Relaxed structures from a DFT study of Cd on Si's site in Si (Fd-3m)

They can include metastable forms and reference structures, such as a clean host or a free molecule. Learned potentials proposed many of the starting structures, and made any amorphous part.

A periodic cell (CdSi255, net moment 2 μB), relaxed in HSE06:
256
Lattice="-10.8781 10.8781 10.8781 10.8781 -10.8781 10.8781 10.8781 10.8781 -10.8781" pbc="T T T"
Si 8.139 8.153 -5.433
Si 13.67 8.026 -5.307
Si 10.744 10.944 -5.308
Si 14.956 4.079 -4.079
Si 6.787 6.793 -4.073
Si 6.797 12.237 -4.078
Si 4.078 14.959 -4.078
Si 12.219 6.751 -4.031
Si 9.466 9.501 -4.028
Si 16.318 2.719 -2.719
Si 8.157 5.438 -2.718
Si 13.596 5.406 -2.686
Si 5.432 8.16 -2.716
Si 10.871 8.154 -2.701
Si 2.717 10.878 -2.719
Si 8.122 10.878 -2.684
Si 5.437 13.599 -2.718
Si 2.72 16.32 -2.717
Si 4.086 1.367 -1.367
Si 14.956 1.359 -1.359
Si 6.798 4.079 -1.36
Si 4.075 6.802 -1.36
Si 1.358 9.518 -1.359
Si 12.236 9.517 -1.353
Si 4.077 12.238 -1.359
Si 9.517 12.237 -1.359
Si 12.234 4.057 -1.337
Si 9.512 6.794 -1.349
Si 6.774 9.515 -1.335
Si 0.018 0.006 0.008
Si 10.878 -0.003 0.001
Si 16.316 0 0
Si 8.166 2.723 -0.003
Si 13.599 2.706 0.014
Si 2.724 2.758 -0.038
Si 0 5.438 -0.001
Si 5.441 5.446 -0.003
Si 10.879 5.436 0.006
Si 2.716 8.159 0.002
Si 8.155 8.16 0.007
Si -0.001 10.878 0
Si 5.424 10.88 0.015
Si 2.718 13.598 0
Si 1.396 1.401 1.319
Si 9.517 -1.361 1.36
Si 14.956 -1.36 1.359
Si 6.806 1.367 1.353
Si 12.235 1.352 1.368
Si 17.676 1.36 1.36
Si -1.355 4.073 1.363
Si 4.086 4.087 1.353
Si 9.521 4.081 1.363
Si 14.956 4.079 1.361
Si 1.358 6.797 1.36
Si 6.799 6.802 1.363
Si 12.239 6.799 1.362
Si -1.358 9.518 1.362
Si 4.07 9.516 1.368
Si 9.518 9.52 1.362
Si 1.359 12.237 1.359
Si 6.797 12.238 1.361
Si -1.361 14.957 1.361
Si 4.079 14.957 1.36
Si 1.366 17.67 1.351
Si 2.833 0.107 2.613
Si 5.433 -2.701 2.712
Si 10.876 -2.719 2.72
Si 8.159 0.004 2.716
Si 13.598 -0.003 2.723
Si 19.031 -0.003 2.723
Si 0.018 2.711 2.714
Si 10.878 2.719 2.723
Si 16.316 2.72 2.72
Si 5.48 2.761 2.715
Si -2.717 5.437 2.718
Si 2.722 5.439 2.716
Si 13.597 5.439 2.722
Si 8.177 5.458 2.72
Si 0 8.157 2.72
Si 5.437 8.159 2.723
Si 10.883 8.165 2.72
Si -2.721 10.876 2.719
Si 2.716 10.879 2.723
Si 8.157 10.878 2.722
Si -0.002 13.595 2.718
Si 5.439 13.598 2.72
Si 2.715 16.312 2.723
Si -0.134 18.906 2.654
Cd 1.402 -1.314 4.034
Si 4.125 1.405 4.044
Si 9.517 -4.08 4.079
Si 14.954 -4.079 4.078
Si 6.8 -1.357 4.077
Si 12.236 -1.358 4.078
Si 17.669 -1.361 4.081
Si -1.37 1.369 4.072
Si 9.517 1.36 4.081
Si 14.956 1.361 4.08
Si 1.362 4.08 4.077
Si 6.826 4.107 4.078
Si 12.237 4.08 4.081
Si -1.361 6.797 4.079
Si 4.079 6.797 4.08
Si 9.529 6.81 4.082
Si -4.08 9.517 4.08
Si 1.361 9.517 4.078
Si 6.798 9.518 4.081
Si -1.36 12.236 4.078
Si 4.08 12.237 4.08
Si 1.358 14.951 4.081
Si -1.412 17.627 4.097
Si 10.877 -5.438 5.438
Si 8.158 -2.717 5.437
Si 13.596 -2.714 5.434
Si 5.433 0.008 5.421
Si 10.876 0 5.439
Si 16.313 0.002 5.441
Si -2.731 2.73 5.439
Si 2.726 2.712 5.421
Si 8.158 2.722 5.439
Si 13.597 2.721 5.44
Si 0.001 5.439 5.437
Si 5.441 5.438 5.439
Si 10.879 5.44 5.441
Si -2.719 8.157 5.438
Si 2.718 8.157 5.438
Si 8.159 8.16 5.441
Si -5.441 10.875 5.439
Si 0.005 10.878 5.433
Si 5.44 10.878 5.441
Si -2.723 13.591 5.438
Si 2.721 13.595 5.44
Si -0.007 16.299 5.444
Si 9.518 -6.799 6.799
Si 14.953 -6.798 6.796
Si 6.798 -4.077 6.797
Si 12.235 -4.069 6.789
Si 4.09 -1.35 6.808
Si 9.517 -1.359 6.799
Si 14.954 -1.358 6.799
Si 1.366 1.368 6.806
Si 6.794 1.357 6.794
Si 12.237 1.358 6.797
Si -1.358 4.079 6.797
Si 4.076 4.074 6.793
Si 9.518 4.079 6.8
Si -4.08 6.799 6.799
Si 1.36 6.797 6.799
Si 6.798 6.799 6.799
Si 12.238 6.799 6.801
Si -6.799 9.517 6.8
Si -1.349 9.516 6.788
Si 4.076 9.518 6.797
Si 9.518 9.519 6.801
Si -4.079 12.235 6.796
Si 1.361 12.236 6.799
Si 6.8 12.237 6.8
Si -1.366 14.947 6.804
Si 13.596 -5.422 8.142
Si -2.702 10.878 8.14
Si 10.878 -8.157 8.16
Si 8.158 -5.439 8.159
Si 5.449 -2.719 8.169
Si 10.877 -2.719 8.158
Si 2.715 -0.003 8.164
Si 8.156 0.002 8.156
Si 0 2.729 8.168
Si 5.437 2.718 8.156
Si 10.876 2.716 8.155
Si -2.72 5.439 8.159
Si 2.72 5.437 8.156
Si 8.158 5.439 8.159
Si -5.438 8.159 8.16
Si 0.001 8.157 8.158
Si 5.434 8.157 8.155
Si 10.88 8.161 8.159
Si -8.156 10.881 8.159
Si 2.719 10.876 8.159
Si 8.161 10.88 8.161
Si -5.437 13.601 8.152
Si 0.001 13.592 8.162
Si 9.524 -9.522 9.525
Si 6.799 -6.799 9.519
Si 12.239 -6.773 9.493
Si 4.077 -4.079 9.519
Si 9.518 -4.079 9.519
Si 6.806 -1.357 9.526
Si 4.079 1.36 9.519
Si 9.517 1.359 9.517
Si -4.08 4.08 9.519
Si 1.361 4.087 9.526
Si 6.798 4.079 9.518
Si 12.239 4.072 9.511
Si -6.802 6.804 9.524
Si -1.36 6.798 9.519
Si 4.078 6.798 9.517
Si 9.52 6.801 9.519
Si -9.517 9.521 9.518
Si -4.052 9.52 9.491
Si 1.359 9.517 9.518
Si 6.79 9.521 9.511
Si -1.357 12.235 9.517
Si -5.398 10.883 10.837
Si 8.161 -8.16 10.88
Si 5.44 -5.44 10.879
Si 2.721 -2.72 10.882
Si 8.162 -2.721 10.882
Si -0.002 0.002 10.882
Si 5.439 0 10.878
Si -2.721 2.721 10.88
Si 2.718 2.72 10.878
Si 8.157 2.718 10.877
Si -5.441 5.442 10.88
Si -0.002 5.443 10.882
Si 5.437 5.438 10.877
Si 10.878 5.43 10.869
Si -8.152 8.177 10.886
Si -2.72 8.159 10.876
Si 2.718 8.158 10.877
Si 8.147 8.159 10.868
Si 6.8 -4.08 12.239
Si 4.08 -1.36 12.239
Si 1.359 1.361 12.239
Si 6.797 1.358 12.239
Si -1.361 4.081 12.239
Si 4.077 4.078 12.239
Si -4.084 6.804 12.241
Si 1.359 6.801 12.24
Si 6.797 6.798 12.239
Si 9.508 9.526 12.228
Si -6.753 9.554 12.193
Si 5.439 -2.721 13.598
Si 2.716 -0.003 13.597
Si -0.002 2.72 13.598
Si 5.424 2.705 13.596
Si -2.722 5.442 13.597
Si 2.717 5.438 13.598
Si 8.122 5.404 13.599
Si 5.435 8.157 13.596
Si -6.788 6.79 14.948
Si 6.79 -6.791 14.955
Si 4.076 -4.077 14.958
Si 1.361 -1.358 14.959
Si -1.358 1.357 14.958
Si 4.07 1.351 14.96
Si -4.072 4.072 14.955
Si 1.358 4.079 14.958
Si 6.774 4.055 14.961
Si 5.434 -5.435 16.319
Si 2.718 -2.719 16.319
Si 0 -0.001 16.319
Si -2.716 2.716 16.319
Si 2.716 2.718 16.317
Si -5.429 5.429 16.317
Si 5.432 5.436 16.316
Si 1.358 1.36 17.679

A periodic cell (CdSi255, charge -1, net moment 1 μB), relaxed in HSE06:
256
Lattice="-10.8781 10.8781 10.8781 10.8781 -10.8781 10.8781 10.8781 10.8781 -10.8781" pbc="T T T"
Si 9.519 9.52 -9.521
Si 10.889 8.17 -8.16
Si 8.158 10.878 -8.16
Si 9.536 6.817 -6.799
Si 5.443 5.44 -5.436
Si 10.881 5.441 -5.439
Si 8.16 8.16 -5.44
Si 8.156 13.597 -5.442
Si 4.075 4.093 -4.066
Si 9.522 4.081 -4.077
Si 6.799 6.801 -4.078
Si 12.238 6.8 -4.08
Si 9.515 9.52 -4.081
Si 6.78 12.237 -4.098
Si 4.077 14.956 -4.076
Si 5.443 2.723 -2.718
Si 10.881 2.719 -2.717
Si 8.16 5.441 -2.718
Si 13.596 5.43 -2.729
Si 2.723 5.45 -2.708
Si 5.439 8.16 -2.717
Si 10.878 8.161 -2.72
Si 2.72 10.877 -2.72
Si 8.131 10.88 -2.746
Si 5.437 13.596 -2.721
Si 2.717 16.29 -2.692
Si 14.959 1.36 -1.361
Si 6.799 4.08 -1.357
Si 12.238 4.079 -1.359
Si 4.078 6.807 -1.352
Si 9.519 6.801 -1.358
Si 14.949 6.79 -1.369
Si 1.359 9.516 -1.361
Si 6.799 9.518 -1.36
Si 4.08 12.235 -1.358
Si 9.48 12.235 -1.397
Si 9.537 1.359 -1.341
Si 1.36 14.939 -1.341
Si 10.889 -0.002 0.011
Si 16.311 -0.001 0.006
Si 2.719 2.72 -0.004
Si 8.16 2.718 0.002
Si 13.599 2.72 0
Si 5.439 5.441 0.002
Si 10.878 5.438 0.002
Si 13.575 8.146 -0.012
Si 2.72 8.164 0.006
Si 8.164 8.164 0.005
Si 0 10.876 0
Si 5.442 10.879 0.001
Si 10.834 10.903 -0.041
Si 2.721 13.586 0.011
Si 0.001 16.315 0.002
Si 4.076 -1.357 1.357
Si 9.519 -1.362 1.361
Si 14.954 -1.362 1.363
Si 1.36 1.359 1.356
Si 6.797 1.357 1.359
Si 12.243 1.361 1.365
Si 17.678 1.36 1.358
Si -1.355 4.074 1.358
Si 4.077 4.078 1.358
Si 9.515 4.078 1.362
Si 14.956 4.08 1.361
Si 1.359 6.798 1.358
Si 6.799 6.798 1.36
Si 12.224 6.798 1.374
Si -1.361 9.52 1.361
Si 4.081 9.521 1.363
Si 9.53 9.52 1.362
Si 1.359 12.232 1.365
Si 6.803 12.238 1.36
Si -1.358 14.961 1.362
Si 4.081 14.956 1.361
Si 1.362 17.678 1.359
Si 5.433 -2.714 2.719
Si 2.718 0.001 2.718
Si 8.158 -0.002 2.719
Si 13.596 -0.002 2.721
Si 0.003 2.716 2.719
Si 5.427 2.708 2.718
Si 10.878 2.72 2.721
Si 16.317 2.72 2.718
Si -2.711 5.43 2.721
Si 2.72 5.439 2.718
Si 8.131 5.412 2.722
Si 13.595 5.439 2.722
Si 10.835 8.118 2.745
Si -0.001 8.158 2.718
Si 5.442 8.16 2.72
Si -2.72 10.88 2.722
Si 2.721 10.879 2.721
Si 8.164 10.876 2.718
Si -0.001 13.597 2.721
Si 5.443 13.598 2.72
Si -2.693 16.344 2.722
Si 2.721 16.317 2.719
Si 4.081 -4.08 4.08
Si 1.365 -1.355 4.08
Si 6.8 -1.362 4.08
Si 12.238 -1.363 4.079
Si 17.675 -1.361 4.077
Si -1.36 1.359 4.078
Si 4.074 1.354 4.08
Si 9.518 1.359 4.079
Si 14.952 1.361 4.074
Si -4.081 4.079 4.079
Si 1.36 4.079 4.078
Si 6.78 4.061 4.079
Si 12.234 4.08 4.083
Si -1.36 6.8 4.079
Si 4.08 6.8 4.077
Si 9.48 6.762 4.077
Si 14.943 6.798 4.093
Si 12.173 9.388 4.144
Si -4.079 9.532 4.093
Si 1.359 9.523 4.074
Si 6.803 9.518 4.08
Si -1.361 12.241 4.083
Si 4.083 12.237 4.079
Si -4.042 14.995 4.077
Si 1.36 14.957 4.079
Si 2.721 -2.72 5.439
Si 8.161 -2.724 5.439
Si 13.597 -2.724 5.439
Si 0 0.001 5.44
Si 5.439 -0.002 5.439
Si 10.881 -0.001 5.436
Si 16.306 -0.002 5.428
Si 2.718 2.719 5.44
Si 8.156 2.716 5.439
Si 13.596 2.72 5.439
Si 0 5.441 5.436
Si 5.437 5.437 5.438
Si 10.873 5.437 5.444
Si 16.315 5.439 5.439
Si -2.719 8.161 5.439
Si 2.721 8.17 5.428
Si 8.157 8.154 5.442
Si 10.875 10.84 5.442
Si -0.001 10.879 5.439
Si 5.443 10.878 5.439
Si -2.718 13.603 5.444
Si 2.72 13.594 5.436
Si 13.572 8.118 5.482
Si -5.398 10.903 5.483
Si 6.798 -4.079 6.802
Si 12.237 -4.087 6.796
Si 4.078 -1.358 6.8
Si 9.524 -1.362 6.793
Si 14.956 -1.362 6.798
Si 1.356 1.363 6.8
Si 6.798 1.36 6.798
Si 12.238 1.359 6.799
Si -1.362 4.081 6.795
Si 4.077 4.083 6.797
Si 9.516 4.075 6.801
Si -4.082 6.801 6.798
Si 1.36 6.817 6.781
Si 6.796 6.798 6.8
Si 12.24 6.761 6.837
Si -1.358 9.52 6.802
Si 4.081 9.52 6.798
Si 9.504 9.522 6.813
Si -4.042 12.235 6.837
Si 1.36 12.237 6.799
Si 6.806 12.239 6.796
Si 4.081 14.952 6.794
Si 8.168 0.001 8.149
Si 2.717 5.466 8.132
Si 8.162 -5.442 8.155
Si 5.436 -2.716 8.163
Si 10.878 -2.724 8.156
Si 2.717 0.002 8.158
Si -0.006 2.725 8.157
Si 5.437 2.719 8.158
Si 10.878 2.716 8.161
Si -2.722 5.441 8.157
Si 8.156 5.437 8.16
Si -5.445 8.164 8.153
Si 0.001 8.16 8.157
Si 5.437 8.158 8.161
Si 10.874 8.154 8.16
Si -2.693 10.88 8.186
Si 2.721 10.878 8.159
Si 8.146 10.875 8.171
Si 5.442 13.597 8.156
Si 6.798 -6.796 9.519
Si 12.237 -6.802 9.511
Si 9.515 -4.079 9.519
Si 6.808 -1.352 9.508
Si 1.345 -1.346 9.517
Si 4.066 1.374 9.517
Si 9.519 1.36 9.519
Si -4.082 4.08 9.518
Si 1.362 4.117 9.481
Si 6.796 4.079 9.52
Si -6.799 6.798 9.518
Si -1.361 6.801 9.518
Si 4.079 6.798 9.518
Si 9.517 6.798 9.521
Si -4.079 9.518 9.518
Si 1.362 9.517 9.52
Si 6.79 9.519 9.527
Si -6.799 12.238 9.514
Si 2.694 2.762 10.837
Si 8.161 -8.159 10.875
Si 5.435 -5.434 10.882
Si 10.878 -5.442 10.874
Si 8.154 -2.716 10.881
Si 5.452 0.022 10.865
Si -2.721 2.722 10.874
Si 8.159 2.719 10.88
Si -5.441 5.441 10.878
Si -0.003 5.44 10.874
Si 5.433 5.433 10.884
Si -8.159 8.159 10.875
Si -2.722 8.16 10.878
Si 2.719 8.155 10.879
Si 8.156 8.158 10.88
Si -5.44 10.879 10.875
Si 4.184 -1.464 12.132
Si 1.296 1.423 12.106
Si 6.808 -4.088 12.246
Si -1.373 4.092 12.242
Si 4.077 4.067 12.24
Si -4.088 6.807 12.239
Si 1.359 6.794 12.238
Si 6.799 6.798 12.238
Si 6.8 1.374 12.251
Si 5.451 -2.731 13.62
Cd 2.673 0.046 13.644
Si -0.002 2.72 13.561
Si 5.48 2.762 13.623
Si 2.721 5.433 13.596
Si -2.731 5.45 13.594
Si 0 8.154 13.598
Si 5.438 8.155 13.598
Si -1.334 1.347 14.946
Si 1.372 4.052 14.945
Si 4.21 1.423 15.021
Si -4.072 4.076 14.959
Si -1.357 6.791 14.959
Si 4.079 6.794 14.958
Si -2.703 2.708 16.306
Si 2.756 2.721 16.319
Si -5.436 5.436 16.317
Si 0.011 5.422 16.306
Si 4.077 -1.358 17.665
Si 1.371 1.347 17.651
Si -1.354 4.073 17.671
Si 2.721 -0.002 19.031
Si 0.011 2.708 19.02
Si 1.359 -1.36 20.392
Si -1.357 1.361 20.389
Si 0 0 21.752

A periodic cell (CdSi255, charge -2), relaxed in HSE06:
256
Lattice="-10.8781 10.8781 10.8781 10.8781 -10.8781 10.8781 10.8781 10.8781 -10.8781" pbc="T T T"
Si 9.518 9.519 -9.519
Si 10.888 8.169 -8.158
Si 8.158 10.878 -8.158
Si 9.533 6.814 -6.799
Si 6.798 9.517 -6.799
Si 5.442 5.436 -5.435
Si 10.88 5.443 -5.437
Si 8.162 8.161 -5.437
Si 8.154 13.6 -5.441
Si 4.069 4.105 -4.053
Si 9.519 4.079 -4.079
Si 6.799 6.8 -4.079
Si 12.237 6.799 -4.075
Si 4.078 9.517 -4.08
Si 9.518 9.518 -4.075
Si 6.783 12.237 -4.094
Si 4.079 14.961 -4.079
Si 5.442 2.723 -2.722
Si 10.88 2.721 -2.715
Si 8.162 5.443 -2.716
Si 13.602 5.417 -2.741
Si 2.723 5.461 -2.698
Si 5.441 8.161 -2.715
Si 10.887 8.168 -2.709
Si 2.719 10.878 -2.719
Si 8.136 10.883 -2.741
Si 5.436 13.6 -2.723
Si 2.715 16.295 -2.698
Si 14.956 1.361 -1.359
Si 6.799 4.079 -1.359
Si 12.237 4.083 -1.359
Si 9.522 6.803 -1.355
Si 14.947 6.773 -1.385
Si 1.358 9.519 -1.359
Si 6.802 9.518 -1.359
Si 4.08 12.237 -1.359
Si 9.492 12.228 -1.385
Si 9.533 1.359 -1.344
Si 4.078 6.814 -1.344
Si 1.36 14.942 -1.344
Si 10.888 0 0.01
Si 16.307 0 0.01
Si 2.72 2.719 -0.004
Si 8.162 2.721 0.003
Si 13.599 2.724 0.001
Si 0.002 5.435 -0.002
Si 5.441 5.443 0.003
Si 10.887 5.45 0.009
Si 2.719 8.168 0.01
Si 8.169 8.168 0.009
Si 5.443 10.88 0.001
Si 2.719 13.588 0.01
Si -0.003 16.313 0.003
Si 4.074 -1.355 1.357
Si 9.518 -1.361 1.361
Si 14.952 -1.363 1.365
Si 1.364 1.355 1.357
Si 6.798 1.359 1.359
Si 12.242 1.363 1.365
Si 17.676 1.361 1.361
Si -1.345 4.064 1.361
Si 4.078 4.079 1.359
Si 9.518 4.083 1.36
Si 14.957 4.086 1.36
Si 1.358 6.799 1.361
Si 6.802 6.799 1.36
Si 12.242 6.819 1.365
Si 4.082 9.523 1.365
Si 9.539 9.523 1.365
Si 1.356 12.233 1.365
Si 6.805 12.238 1.36
Si 4.08 14.957 1.361
Si 1.36 17.677 1.359
Si 5.429 -2.71 2.72
Si 2.719 0 2.72
Si 8.158 0 2.72
Si 13.597 0 2.72
Si 0.009 2.709 2.72
Si 5.429 2.709 2.72
Si 10.878 2.724 2.721
Si 16.316 2.724 2.718
Si -2.698 5.417 2.715
Si 2.719 5.439 2.72
Si 8.136 5.417 2.724
Si 13.597 5.449 2.72
Si -0.005 8.159 2.718
Si 5.443 8.159 2.721
Si 2.719 10.878 2.72
Si 8.168 10.878 2.72
Si -0.005 13.597 2.721
Si 5.443 13.597 2.718
Si -2.698 16.339 2.724
Si 2.719 16.317 2.72
Si 10.857 8.138 2.753
Si 4.078 -4.079 4.081
Si 1.364 -1.355 4.083
Si 6.798 -1.359 4.081
Si 12.242 -1.363 4.075
Si -1.36 1.359 4.081
Si 4.074 1.355 4.083
Si 9.518 1.361 4.079
Si 14.952 1.363 4.075
Si -4.08 4.083 4.08
Si 1.36 4.079 4.081
Si 6.783 4.064 4.079
Si 12.237 4.086 4.08
Si -1.364 6.799 4.08
Si 4.08 6.799 4.079
Si 9.492 6.773 4.07
Si 1.356 9.523 4.075
Si 6.805 9.518 4.08
Si -1.367 12.238 4.08
Si 4.082 12.233 4.075
Si -4.054 14.983 4.07
Si 1.358 14.957 4.079
Si 12.166 9.447 4.151
Si 2.72 -2.719 5.444
Si 8.162 -2.722 5.437
Si 13.599 -2.724 5.439
Si 0 0.001 5.444
Si 5.438 -0.002 5.444
Si 10.888 0 5.429
Si 16.307 0 5.429
Si 2.717 2.719 5.444
Si 8.154 2.717 5.441
Si 13.596 2.724 5.439
Si -0.003 5.443 5.437
Si 5.436 5.435 5.441
Si 10.874 5.442 5.443
Si -2.731 8.167 5.43
Si 2.719 8.169 5.429
Si 8.161 8.155 5.443
Si -0.005 10.88 5.439
Si 5.443 10.877 5.439
Si -2.723 13.601 5.443
Si 2.719 13.588 5.429
Si 5.441 16.313 5.437
Si 13.564 8.138 5.46
Si 10.857 10.845 5.46
Si -5.419 10.911 5.46
Si 6.799 -4.08 6.798
Si 12.237 -4.083 6.799
Si 4.079 -1.36 6.806
Si 9.533 -1.359 6.784
Si 1.359 1.36 6.806
Si 6.798 1.36 6.803
Si 12.238 1.361 6.799
Si -1.361 4.079 6.798
Si 4.079 4.079 6.803
Si 9.518 4.078 6.799
Si -4.084 6.803 6.795
Si 1.36 6.814 6.784
Si 6.797 6.798 6.8
Si 12.247 6.773 6.825
Si -1.364 9.518 6.799
Si 4.08 9.519 6.799
Si 9.492 9.528 6.825
Si -4.054 12.228 6.825
Si 1.358 12.237 6.799
Si 6.802 12.238 6.799
Si 4.078 14.942 6.784
Si 8.18 -0.005 8.137
Si 2.715 5.461 8.137
Si -5.449 8.168 8.148
Si 8.162 -5.443 8.155
Si 5.442 -2.723 8.162
Si 10.88 -2.722 8.155
Si 2.719 0 8.169
Si -0.004 2.723 8.162
Si 5.429 2.71 8.17
Si 10.876 2.717 8.163
Si -2.724 5.443 8.155
Si 8.154 5.435 8.163
Si -0.003 8.161 8.155
Si 5.436 8.156 8.163
Si 10.874 8.155 8.156
Si -2.698 10.883 8.181
Si 2.719 10.878 8.159
Si 8.137 10.874 8.181
Si 5.441 13.595 8.155
Si 6.799 -6.8 9.519
Si 12.237 -6.8 9.515
Si 9.519 -4.08 9.519
Si 1.364 -1.355 9.539
Si 6.824 -1.35 9.493
Si 4.074 1.355 9.54
Si 9.514 1.36 9.519
Si -4.081 4.079 9.518
Si 1.369 4.105 9.493
Si 6.794 4.075 9.523
Si -6.799 6.799 9.515
Si -1.361 6.8 9.518
Si 4.079 6.795 9.519
Si 9.518 6.798 9.52
Si -4.08 9.518 9.515
Si 1.36 9.517 9.519
Si 6.783 9.519 9.534
Si -6.799 12.238 9.512
Si 8.162 -8.161 10.877
Si 5.442 -5.436 10.875
Si 2.751 -2.74 10.858
Si 8.155 -2.723 10.875
Si -0.021 0.032 10.858
Si 5.459 -0.033 10.858
Si 10.873 -0.002 10.879
Si -2.717 2.723 10.875
Si 2.686 2.74 10.858
Si 8.147 2.71 10.888
Si -5.442 5.443 10.876
Si -0.004 5.436 10.875
Si 5.429 5.428 10.888
Si -8.161 8.159 10.874
Si -2.724 8.161 10.876
Si 2.717 8.154 10.879
Si 8.154 8.156 10.881
Si -5.44 10.88 10.874
Si 6.824 -4.105 12.248
Si 4.151 -1.432 12.166
Si 9.511 -1.36 12.238
Si 1.287 1.432 12.166
Si 6.777 1.355 12.243
Si -1.386 4.105 12.248
Si 4.074 4.058 12.243
Si 9.514 4.079 12.238
Si -4.095 6.814 12.239
Si 1.359 6.792 12.238
Si 6.798 6.795 12.238
Si 5.459 -2.74 13.566
Cd 2.72 0 13.597
Si 8.148 0 13.598
Si -0.021 2.74 13.566
Si 5.459 2.74 13.631
Si 2.719 5.429 13.598
Si -2.742 5.461 13.594
Si 0 8.154 13.597
Si 5.438 8.154 13.6
Si 4.074 -4.059 14.953
Si 6.778 -1.355 14.953
Si -1.34 1.355 14.953
Si 4.151 1.432 15.03
Si -4.076 4.079 14.958
Si 1.364 4.058 14.953
Si -1.36 6.795 14.958
Si 4.079 6.792 14.958
Si 5.429 -5.429 16.309
Si -2.71 2.71 16.309
Si 2.751 2.74 16.338
Si 0.008 5.428 16.309
Si 4.074 -1.355 17.657
Si 1.364 1.355 17.657
Si -1.356 4.075 17.673
Si 2.719 0 19.027
Si 0.008 2.71 19.027
Si 1.359 -1.36 20.39
Si -1.36 1.36 20.393
Si 0 -0.002 21.752
